Relaxed point defects in Mg3HgTe4 (P-43m)

Each is one defect in a periodic cell, named by the atoms that it adds and removes. Nearby atoms may have rearranged, and its site needn't be the most stable one. Unless it was free, the lattice is the bulk crystal's, which may come from another functional.

One Hg vacancy (Hg7Mg24Te32, net moment 2 μB), relaxed in r2SCAN+rVV10:
63
Lattice="12.9179 0 0 0 12.9179 0 12.9179 12.9179 12.9179" pbc="T T T"
Hg 6.459 0 0
Mg 3.176 3.176 0.015
Hg 0 6.459 0
Hg 6.459 6.459 0
Mg 9.742 9.742 0.015
Te 1.525 1.525 1.525
Te 11.393 11.393 1.525
Te 8.101 1.639 1.639
Te 4.806 4.806 1.628
Te 11.279 4.817 1.639
Te 1.639 8.101 1.639
Te 8.112 8.112 1.628
Te 4.817 11.279 1.639
Mg 6.458 3.223 3.223
Mg 12.933 3.176 3.176
Mg 3.223 6.458 3.223
Mg 9.695 6.46 3.223
Mg 6.46 9.695 3.223
Mg 12.903 9.742 3.176
Mg 3.176 12.933 3.176
Mg 9.742 12.903 3.176
Te 8.097 4.821 4.821
Te 14.546 4.806 4.806
Te 4.821 8.097 4.821
Te 11.29 8.112 4.806
Te 8.112 11.29 4.806
Te 14.557 11.279 4.817
Te 4.806 14.546 4.806
Te 11.279 14.557 4.817
Hg 6.459 6.459 6.459
Hg 12.918 6.459 6.459
Mg 9.695 9.695 6.458
Mg 16.141 9.695 6.46
Hg 6.459 12.918 6.459
Hg 12.918 12.918 6.459
Mg 9.695 16.141 6.46
Mg 16.141 16.141 6.458
Te 8.097 8.097 8.097
Te 14.546 8.112 8.112
Te 11.279 11.279 8.101
Te 17.724 11.29 8.112
Te 8.112 14.546 8.112
Te 14.557 14.557 8.101
Te 11.29 17.724 8.112
Te 17.739 17.739 8.097
Mg 12.933 9.742 9.742
Mg 19.375 9.695 9.695
Mg 9.742 12.933 9.742
Mg 16.094 12.903 9.742
Mg 12.903 16.094 9.742
Mg 19.378 16.141 9.695
Mg 9.695 19.375 9.695
Mg 16.141 19.378 9.695
Te 21.019 11.279 11.279
Te 17.735 14.557 11.279
Te 14.557 17.735 11.279
Te 21.03 17.724 11.29
Te 11.279 21.019 11.279
Te 17.724 21.03 11.29
Te 14.443 11.393 11.393
Te 11.393 14.443 11.393
Mg 22.66 16.094 12.903
Mg 16.094 22.66 12.903
